Relaxed point defects in TaNb8 (I4/mmm)

Each is one defect in a periodic cell, named by the atoms that it adds and removes. Nearby atoms may have rearranged, and its site needn't be the most stable one. Unless it was free, the lattice is the bulk crystal's, which may come from another functional.

Ru in place of one Ta atom (Nb48RuTa5), relaxed in r2SCAN:
54
Lattice="0 0 9.9084 0 -9.9156 0 9.9156 0 0" pbc="T T T"
Nb 0 -6.608 0
Nb 3.296 -6.619 0
Nb 6.619 -6.619 0
Nb 0 -3.308 0
Nb 3.296 -3.296 0
Nb 6.619 -3.296 0
Ru 0 0 0
Nb 3.308 0 0
Nb 6.608 0 0
Nb 1.62 -8.295 1.616
Nb 8.295 -8.295 1.616
Nb 1.62 -1.62 1.616
Nb 8.295 -1.62 1.616
Nb 4.958 -8.256 1.651
Nb 1.66 -4.958 1.651
Ta 4.958 -4.958 1.654
Nb 8.256 -4.958 1.651
Nb 4.958 -1.66 1.651
Nb 0 -6.625 3.294
Nb 3.296 -6.619 3.298
Nb 6.619 -6.619 3.298
Nb 0 -3.291 3.294
Nb 3.296 -3.296 3.298
Nb 6.619 -3.296 3.298
Ta 0 0 3.322
Nb 3.291 0 3.294
Nb 6.625 0 3.294
Nb 1.656 -8.26 4.954
Nb 4.958 -8.253 4.954
Nb 8.26 -8.26 4.954
Nb 1.663 -4.958 4.954
Ta 4.958 -4.958 4.954
Nb 8.253 -4.958 4.954
Nb 1.656 -1.656 4.954
Nb 4.958 -1.663 4.954
Nb 8.26 -1.656 4.954
Nb 0 -6.625 6.614
Nb 3.296 -6.619 6.611
Nb 6.619 -6.619 6.611
Nb 0 -3.291 6.614
Nb 3.296 -3.296 6.611
Nb 6.619 -3.296 6.611
Ta 0 0 6.586
Nb 3.291 0 6.614
Nb 6.625 0 6.614
Nb 1.62 -8.295 8.292
Nb 4.958 -8.256 8.257
Nb 8.295 -8.295 8.292
Nb 1.66 -4.958 8.257
Ta 4.958 -4.958 8.255
Nb 8.256 -4.958 8.257
Nb 4.958 -1.66 8.257
Nb 1.62 -1.62 8.292
Nb 8.295 -1.62 8.292

Ru in place of one Nb atom (Nb47RuTa6), relaxed in r2SCAN:
54
Lattice="0 0 9.9084 0 -9.9156 0 9.9156 0 0" pbc="T T T"
Ta 0.013 -9.903 0
Nb 3.309 -9.903 0
Nb 6.619 -9.912 0
Nb 0.012 -6.607 0
Ru 3.324 -6.592 0
Nb 6.617 -6.617 0
Nb 0.003 -3.296 0
Nb 3.298 -3.299 0
Nb 6.604 -3.312 0
Nb 8.268 -8.256 1.649
Nb 1.694 -8.221 1.618
Nb 4.935 -8.23 1.622
Nb 1.686 -4.98 1.622
Ta 4.917 -4.999 1.611
Nb 8.256 -4.96 1.648
Nb 4.955 -1.659 1.648
Nb 1.66 -1.648 1.649
Nb 8.261 -1.655 1.656
Ta 0.01 -9.905 3.294
Nb 3.301 -9.913 3.299
Nb 0.003 -6.615 3.299
Nb 3.3 -6.616 3.298
Nb 6.605 -6.62 3.296
Nb 3.296 -3.31 3.296
Nb 6.597 -3.319 3.294
Nb 9.914 -3.301 3.298
Nb 6.615 -0.002 3.298
Nb 1.66 -8.255 4.954
Nb 4.957 -8.262 4.954
Nb 8.261 -8.27 4.954
Nb 1.654 -4.958 4.954
Ta 4.945 -4.971 4.954
Nb 8.246 -4.956 4.954
Nb 1.645 -1.654 4.954
Nb 4.96 -1.669 4.954
Nb 8.26 -1.656 4.954
Ta 0.01 -9.905 6.615
Nb 3.301 -9.913 6.609
Nb 0.003 -6.615 6.609
Nb 3.3 -6.616 6.611
Nb 6.605 -6.62 6.612
Nb 3.296 -3.31 6.612
Nb 6.597 -3.319 6.615
Nb 9.914 -3.301 6.611
Nb 6.615 -0.002 6.611
Nb 8.268 -8.256 8.26
Nb 1.694 -8.221 8.291
Nb 4.935 -8.23 8.286
Nb 1.686 -4.98 8.286
Ta 4.917 -4.999 8.298
Nb 8.256 -4.96 8.26
Nb 4.955 -1.659 8.26
Nb 8.261 -1.655 8.252
Nb 1.66 -1.648 8.26
